Relaxed structures from a DFT study of CHCHCHCHC adsorbed on W(110)

They can include metastable forms and reference structures, such as a clean host or a free molecule. Learned potentials proposed many of the starting structures, and made any amorphous part.

A slab (C5H4W64), relaxed in rev-vdW-DF2 with the first 32 atoms held:
73
Lattice="10.9878 0 0 -3.6626 10.3594 0 0 0 22.5" pbc="T T F"
W 0 0 6
W 2.747 0 6
W 5.494 0 6
W 8.241 0 6
W -0.916 2.59 6
W 1.831 2.59 6
W 4.578 2.59 6
W 7.325 2.59 6
W -1.831 5.18 6
W 0.916 5.18 6
W 3.663 5.18 6
W 6.41 5.18 6
W -2.747 7.769 6
W 0 7.769 6
W 2.747 7.769 6
W 5.494 7.769 6
W 0.916 1.295 8.243
W 3.663 1.295 8.243
W 6.41 1.295 8.243
W 9.156 1.295 8.243
W 0 3.885 8.243
W 2.747 3.885 8.243
W 5.494 3.885 8.243
W 8.241 3.885 8.243
W -0.916 6.475 8.243
W 1.831 6.475 8.243
W 4.578 6.475 8.243
W 7.325 6.475 8.243
W -1.831 9.064 8.243
W 0.916 9.064 8.243
W 3.663 9.064 8.243
W 6.41 9.064 8.243
W 0.006 0 10.494
W 8.238 0.009 10.499
W 1.808 2.574 10.475
W 4.572 2.597 10.496
W 7.317 2.596 10.492
W 10.062 2.577 10.478
W -1.814 5.167 10.501
W 0.931 5.175 10.504
W 3.659 5.194 10.489
W 6.403 5.192 10.499
W -2.741 7.766 10.482
W 0.022 7.763 10.494
W 2.78 7.78 10.475
W 5.516 7.791 10.454
W -0.913 10.352 10.48
W 1.83 10.358 10.489
W 0.919 1.269 12.633
W 9.169 1.302 12.647
W 8.233 3.889 12.647
W 3.649 9.05 12.639
W 6.4 9.047 12.642
W 3.677 1.256 12.658
W 6.407 1.306 12.661
W 2.773 3.783 12.716
W 5.533 3.861 12.679
W -0.97 6.522 12.669
W 4.578 6.466 12.72
W 7.315 6.473 12.661
W -1.829 9.06 12.661
W 0.914 9.062 12.652
W 0.031 3.897 12.767
W 1.818 6.467 12.755
C 3.408 5.434 14.027
C 0.407 5.707 14.195
H -0.478 6.304 14.635
C 3.101 4.365 14.925
C 0.53 4.48 14.943
C 1.796 3.824 15.122
H 3.904 3.865 15.481
H -0.275 4.175 15.622
H 1.763 2.886 15.684

A slab (C5H4W64), relaxed in rev-vdW-DF2 with the first 32 atoms held:
73
Lattice="10.9878 0 0 -3.6626 10.3594 0 0 0 22.5" pbc="T T F"
W 0 0 6
W 2.747 0 6
W 5.494 0 6
W 8.241 0 6
W -0.916 2.59 6
W 1.831 2.59 6
W 4.578 2.59 6
W 7.325 2.59 6
W -1.831 5.18 6
W 0.916 5.18 6
W 3.663 5.18 6
W 6.41 5.18 6
W -2.747 7.769 6
W 0 7.769 6
W 2.747 7.769 6
W 5.494 7.769 6
W 0.916 1.295 8.243
W 3.663 1.295 8.243
W 6.41 1.295 8.243
W 9.156 1.295 8.243
W 0 3.885 8.243
W 2.747 3.885 8.243
W 5.494 3.885 8.243
W 8.241 3.885 8.243
W -0.916 6.475 8.243
W 1.831 6.475 8.243
W 4.578 6.475 8.243
W 7.325 6.475 8.243
W -1.831 9.064 8.243
W 0.916 9.064 8.243
W 3.663 9.064 8.243
W 6.41 9.064 8.243
W 5.507 0.028 10.454
W 8.251 0 10.499
W 1.813 2.602 10.501
W 4.573 2.594 10.482
W 7.324 2.596 10.494
W 10.063 2.576 10.478
W 0.906 5.193 10.504
W 3.649 5.199 10.494
W 6.402 5.18 10.48
W 9.149 5.152 10.476
W -2.737 7.765 10.496
W 0.014 7.77 10.489
W 2.745 7.805 10.475
W 5.493 7.768 10.489
W -3.654 10.354 10.492
W -0.902 10.357 10.499
W 0.922 1.288 12.647
W 6.396 1.28 12.642
W 9.159 1.308 12.648
W 8.215 3.878 12.633
W 3.654 9.046 12.639
W 3.665 1.284 12.661
W 2.81 3.848 12.669
W 5.489 3.885 12.661
W -1.02 6.465 12.716
W 4.576 6.472 12.652
W 7.284 6.474 12.658
W -1.866 9.093 12.68
W 0.908 9.061 12.72
W 6.421 9.065 12.661
W 0.001 3.918 12.769
W 1.829 6.459 12.756
C 0.322 7.615 14.028
C 1.583 4.875 14.195
H 2.442 4.239 14.634
C 0.387 4.582 14.945
C -0.582 6.967 14.925
C -0.654 5.557 15.123
H -1.321 7.556 15.482
H 0.368 3.722 15.624
H -1.526 5.212 15.687

A slab (C5H4W64), relaxed in rev-vdW-DF2 with the first 32 atoms held:
73
Lattice="10.9878 0 0 -3.6626 10.3594 0 0 0 22.5" pbc="T T F"
W 0 0 6
W 2.747 0 6
W 5.494 0 6
W 8.241 0 6
W -0.916 2.59 6
W 1.831 2.59 6
W 4.578 2.59 6
W 7.325 2.59 6
W -1.831 5.18 6
W 0.916 5.18 6
W 3.663 5.18 6
W 6.41 5.18 6
W -2.747 7.769 6
W 0 7.769 6
W 2.747 7.769 6
W 5.494 7.769 6
W 0.916 1.295 8.243
W 3.663 1.295 8.243
W 6.41 1.295 8.243
W 9.156 1.295 8.243
W 0 3.885 8.243
W 2.747 3.885 8.243
W 5.494 3.885 8.243
W 8.241 3.885 8.243
W -0.916 6.475 8.243
W 1.831 6.475 8.243
W 4.578 6.475 8.243
W 7.325 6.475 8.243
W -1.831 9.064 8.243
W 0.916 9.064 8.243
W 3.663 9.064 8.243
W 6.41 9.064 8.243
W 2.744 0.004 10.497
W 8.231 0.002 10.484
W 1.829 2.59 10.489
W 4.581 2.572 10.49
W 7.312 2.59 10.503
W 10.06 2.596 10.5
W -1.829 5.199 10.478
W 0.915 5.177 10.479
W 3.662 5.165 10.492
W 6.412 5.174 10.521
W -2.739 7.782 10.472
W -0.002 7.764 10.493
W 2.745 7.77 10.48
W 5.506 7.761 10.496
W 1.81 10.347 10.465
W 7.324 10.358 10.484
W -0.906 6.471 12.634
W -1.835 9.058 12.646
W 0.916 9.084 12.646
W 6.397 9.081 12.636
W 6.408 1.24 12.682
W 0.916 1.292 12.654
W 3.677 1.301 12.652
W 9.192 1.278 12.68
W 0.023 3.89 12.662
W 2.727 3.886 12.654
W 8.302 3.863 12.743
W 1.805 6.477 12.657
W 4.489 6.529 12.717
W 7.339 6.452 12.73
W 3.667 9.061 12.65
W 5.455 3.928 12.768
C 5.735 5.699 14.057
C 7.762 2.103 14.184
C 7.048 3.368 14.45
H 5.911 3.308 14.659
C 6.835 5.744 14.949
H 8.377 1.692 15.015
C 7.658 4.564 15.008
H 8.543 4.513 15.648
H 6.966 6.55 15.679

A slab (C5H4W64), relaxed in rev-vdW-DF2 with the first 32 atoms held:
73
Lattice="10.9878 0 0 -3.6626 10.3594 0 0 0 22.5" pbc="T T F"
W 0 0 6
W 2.747 0 6
W 5.494 0 6
W 8.241 0 6
W -0.916 2.59 6
W 1.831 2.59 6
W 4.578 2.59 6
W 7.325 2.59 6
W -1.831 5.18 6
W 0.916 5.18 6
W 3.663 5.18 6
W 6.41 5.18 6
W -2.747 7.769 6
W 0 7.769 6
W 2.747 7.769 6
W 5.494 7.769 6
W 0.916 1.295 8.243
W 3.663 1.295 8.243
W 6.41 1.295 8.243
W 9.156 1.295 8.243
W 0 3.885 8.243
W 2.747 3.885 8.243
W 5.494 3.885 8.243
W 8.241 3.885 8.243
W -0.916 6.475 8.243
W 1.831 6.475 8.243
W 4.578 6.475 8.243
W 7.325 6.475 8.243
W -1.831 9.064 8.243
W 0.916 9.064 8.243
W 3.663 9.064 8.243
W 6.41 9.064 8.243
W 2.753 -0.001 10.501
W 5.507 0.019 10.471
W 8.24 0.017 10.49
W -0.913 2.588 10.493
W 1.837 2.591 10.49
W 4.586 2.59 10.499
W 7.331 2.618 10.467
W 0.906 5.176 10.486
W 3.661 5.184 10.492
W 6.403 5.185 10.491
W 9.144 5.179 10.48
W -0.01 7.758 10.467
W 2.729 7.779 10.507
W 5.489 7.77 10.49
W 8.237 7.767 10.489
W -3.662 10.357 10.488
W 9.148 1.297 12.646
W 0.001 3.882 12.646
W 8.229 3.882 12.638
W 0.916 1.306 12.667
W 3.615 1.323 12.691
W 6.395 1.279 12.704
W 2.751 3.885 12.663
W 5.487 3.878 12.668
W 1.87 6.439 12.716
W 4.619 6.448 12.664
W -0.903 6.5 12.671
W 7.333 6.487 12.663
W 3.71 9.011 12.711
W -1.899 9.11 12.668
W 0.843 9.089 12.697
W 6.406 9.065 12.662
C 2.239 10.047 14
C 0.549 7.525 14.169
H -0.429 7.096 14.607
C 3.029 9.282 14.917
C 1.674 7.092 14.958
C 2.853 7.882 15.16
H 3.824 9.763 15.5
H 1.577 6.209 15.602
H 3.629 7.41 15.774

A slab (C5H4W64), relaxed in rev-vdW-DF2 with the first 32 atoms held:
73
Lattice="10.9878 0 0 -3.6626 10.3594 0 0 0 22.5" pbc="T T F"
W 0 0 6
W 2.747 0 6
W 5.494 0 6
W 8.241 0 6
W -0.916 2.59 6
W 1.831 2.59 6
W 4.578 2.59 6
W 7.325 2.59 6
W -1.831 5.18 6
W 0.916 5.18 6
W 3.663 5.18 6
W 6.41 5.18 6
W -2.747 7.769 6
W 0 7.769 6
W 2.747 7.769 6
W 5.494 7.769 6
W 0.916 1.295 8.243
W 3.663 1.295 8.243
W 6.41 1.295 8.243
W 9.156 1.295 8.243
W 0 3.885 8.243
W 2.747 3.885 8.243
W 5.494 3.885 8.243
W 8.241 3.885 8.243
W -0.916 6.475 8.243
W 1.831 6.475 8.243
W 4.578 6.475 8.243
W 7.325 6.475 8.243
W -1.831 9.064 8.243
W 0.916 9.064 8.243
W 3.663 9.064 8.243
W 6.41 9.064 8.243
W 10.978 0.007 10.504
W -0.903 2.603 10.473
W 1.837 2.577 10.5
W 4.588 2.58 10.498
W 7.351 2.6 10.463
W 0.922 5.179 10.495
W 3.662 5.169 10.489
W 6.41 5.178 10.487
W 9.154 5.18 10.493
W -0.009 7.748 10.469
W 2.73 7.758 10.484
W 5.497 7.759 10.481
W 8.226 7.772 10.493
W 1.826 10.349 10.487
W -0.912 10.352 10.492
W 4.588 10.357 10.494
W -0.004 3.89 12.649
W 5.493 3.89 12.647
W 8.242 3.884 12.641
W -0.894 6.481 12.647
W 3.727 9.014 12.648
W -1.817 9.07 12.63
W 0.915 1.3 12.667
W 3.618 1.305 12.741
W 6.39 1.297 12.674
W 9.159 1.329 12.718
W 2.752 3.867 12.665
W 1.84 6.49 12.657
W 4.601 6.464 12.653
W 7.333 6.472 12.66
W 0.937 9.08 12.731
W 6.436 9.052 12.785
C 4.999 0.291 14.051
C 7.411 0.188 14.496
C 6.236 10.358 14.467
H 3.691 9.377 14.592
C 6.116 0.783 14.82
C 8.727 0.689 14.911
H 10.801 0.198 15.072
H 6.035 1.589 15.555
H 8.771 1.433 15.714
